Relaxed structures from a DFT study of a vacancy of Al next to a vacancy of O in Al2O3 (C2/m); on the Al site with 4 O at a mean 1.77 Å and the O site with 3 Al at a mean 1.83 Å

They can include metastable forms, forms that only their symmetry keeps from distorting, and reference structures, such as a clean host or a free molecule. Many lattices were held, and may come from another functional. Learned potentials proposed many of the starting structures, and made any amorphous part.

A supercell with the defect (75 Al and 113 O atoms, charge -2, net moment 1 μB), relaxed in HSE06:
188
Lattice="1.3533 11.64 -5.4554 -10.4556 5.82 -5.4297 3.1978 7.275 10.8979" pbc="T T T"
Al -8.429 14.554 -9.269
Al -8.434 17.473 -9.265
O -8.066 11.659 -7.573
O -8.057 14.566 -7.557
O -8.055 17.484 -7.552
Al -5.222 12.964 -7.057
Al -5.207 15.949 -7.057
O -4.289 14.478 -6.776
Al -2.444 14.506 -6.478
Al -8.248 10.184 -6.441
Al -8.341 13.092 -6.417
Al -8.348 16.022 -6.422
O -0.582 11.641 -5.782
O -6.513 13.098 -5.816
O -6.508 16.007 -5.813
O -6.51 18.912 -5.808
O -6.621 10.182 -5.66
O -8.54 8.666 -5.054
O -8.544 11.708 -5.065
O -2.568 13.112 -5.062
O -8.503 14.573 -5.061
O -2.581 16.018 -5.086
O -2.553 10.185 -4.985
Al -6.652 5.816 -4.451
Al -6.672 8.774 -4.472
Al -6.68 11.578 -4.466
Al -6.655 14.53 -4.452
Al -0.757 10.194 -4.414
Al -0.75 13.108 -4.424
Al -6.659 17.459 -4.449
Al -6.675 20.372 -4.434
O -4.818 8.695 -4.129
O 1.09 10.192 -4.113
O -4.821 11.647 -4.133
O 1.077 13.104 -4.115
O -4.806 14.556 -4.13
O -4.81 17.46 -4.132
Al -3.923 10.173 -3.861
Al -3.892 7.244 -3.84
Al -3.89 13.089 -3.837
Al -3.874 16.007 -3.838
O -6.95 4.339 -3.312
O -6.954 7.261 -3.314
O -1.044 8.724 -3.299
O -1.05 11.666 -3.289
O -6.944 13.089 -3.319
O -1.046 14.601 -3.311
O -6.955 16.002 -3.314
O -6.949 18.901 -3.304
O -6.979 21.821 -3.3
O -6.982 10.169 -3.236
O -3.501 4.336 -2.13
O -3.494 7.26 -2.127
O -3.513 10.183 -2.131
O -3.485 13.095 -2.129
O -3.464 16.003 -2.138
O -3.469 18.92 -2.139
Al -0.619 5.818 -1.621
Al -6.575 7.255 -1.608
Al -0.652 8.756 -1.602
Al -6.553 10.177 -1.561
Al -0.657 11.702 -1.587
Al -6.564 13.085 -1.612
Al -0.658 14.695 -1.591
Al -6.555 16.007 -1.604
Al -6.555 18.902 -1.596
Al -6.582 21.82 -1.598
O 0.296 4.362 -1.309
O -5.641 5.79 -1.315
O 0.264 7.297 -1.308
O -5.63 8.705 -1.287
O 0.262 10.223 -1.308
O -5.623 11.64 -1.292
O 0.25 13.174 -1.315
O -5.628 14.546 -1.325
O -5.604 17.455 -1.326
O -5.635 20.368 -1.318
O 0.329 16.067 -1.198
Al -3.798 5.801 -1.005
Al -3.798 8.733 -1.007
Al -3.788 11.645 -0.987
Al 2.091 13.133 -0.979
Al -3.792 14.55 -0.995
Al -3.706 17.461 -1.013
Al -3.792 20.373 -0.999
O -1.944 2.917 -0.371
O -1.948 5.818 -0.395
O -1.963 8.743 -0.371
O -1.96 11.656 -0.353
O -7.847 13.114 -0.361
O -1.977 14.572 -0.362
O -7.85 10.174 -0.334
O -1.931 17.463 -0.278
Al -0.012 17.47 -0.058
O -3.935 7.264 0.376
O -3.946 10.188 0.391
O 1.948 11.658 0.372
O -3.953 13.096 0.38
O 1.972 14.555 0.388
O -3.983 16.004 0.359
O -3.98 18.917 0.355
O -3.949 21.824 0.372
Al -2.09 4.337 0.927
Al -2.101 7.321 0.945
Al -2.118 10.21 1.025
Al -8.122 11.639 1.02
Al -2.107 13.139 1.014
Al -2.213 16.028 1.011
Al -2.211 18.896 1.008
O -0.289 4.385 1.341
O -0.299 7.307 1.338
O -6.176 8.729 1.338
O -0.272 10.228 1.322
O -6.209 11.641 1.335
O -0.261 13.195 1.339
O -6.183 14.546 1.326
O -0.343 16.152 1.343
O -6.177 17.461 1.326
O -0.341 18.77 1.343
O -6.168 20.375 1.335
Al 0.66 2.921 1.618
Al 0.643 5.848 1.601
Al -5.237 7.278 1.618
Al 0.66 8.766 1.609
Al -5.265 10.198 1.622
Al 0.647 11.711 1.614
Al -5.26 13.087 1.623
Al 0.67 14.708 1.624
Al -5.256 16.002 1.626
Al -5.247 18.913 1.624
O -2.404 8.718 2.142
O -2.404 11.666 2.142
O -2.462 14.571 2.14
O -2.408 17.463 2.147
O -2.464 20.353 2.136
Al -0.768 17.454 2.901
O 1.069 2.92 3.32
O 1.161 5.837 3.252
O 1.071 8.748 3.307
O -4.849 10.19 3.325
O 1.035 11.648 3.322
O -4.859 13.085 3.333
O 1.134 14.553 3.316
O -4.869 15.985 3.327
O 1.143 20.351 3.312
O 0.999 17.453 3.42
Al -2.022 14.661 3.846
Al -2.007 8.628 3.863
Al -2.004 11.653 3.854
O -0.963 16.015 4.039
O -0.958 18.894 4.038
O -1.107 10.157 4.125
O -1.098 13.143 4.127
O -6.999 14.532 4.146
O -7.001 11.633 4.152
O -1.028 7.246 4.259
Al 0.809 4.401 4.412
Al 0.807 7.265 4.413
Al 0.749 13.115 4.436
Al 0.736 10.178 4.464
Al -5.15 11.638 4.474
Al -5.149 14.551 4.479
Al 0.804 15.994 4.498
Al 0.808 18.91 4.499
O -3.329 8.718 5.09
O 2.596 10.194 5.064
O -3.304 11.63 5.094
O 2.6 13.082 5.077
O -3.314 14.543 5.088
O 2.616 15.995 5.112
O 0.579 5.829 5.669
O 0.622 8.732 5.832
O 0.597 11.626 5.817
O -5.3 13.075 5.84
O 0.624 14.532 5.834
Al 2.432 8.726 6.438
Al 2.439 11.637 6.427
Al -3.45 10.148 6.456
Al 2.452 14.548 6.452
O -1.606 10.078 6.791
O -1.61 13.046 6.779
Al -0.674 8.567 7.073
Al -0.699 11.563 7.058
O 2.122 7.275 7.576
O 2.157 10.194 7.575
O 2.152 13.09 7.578
Al 2.516 7.266 9.283
Al 2.563 10.186 9.281
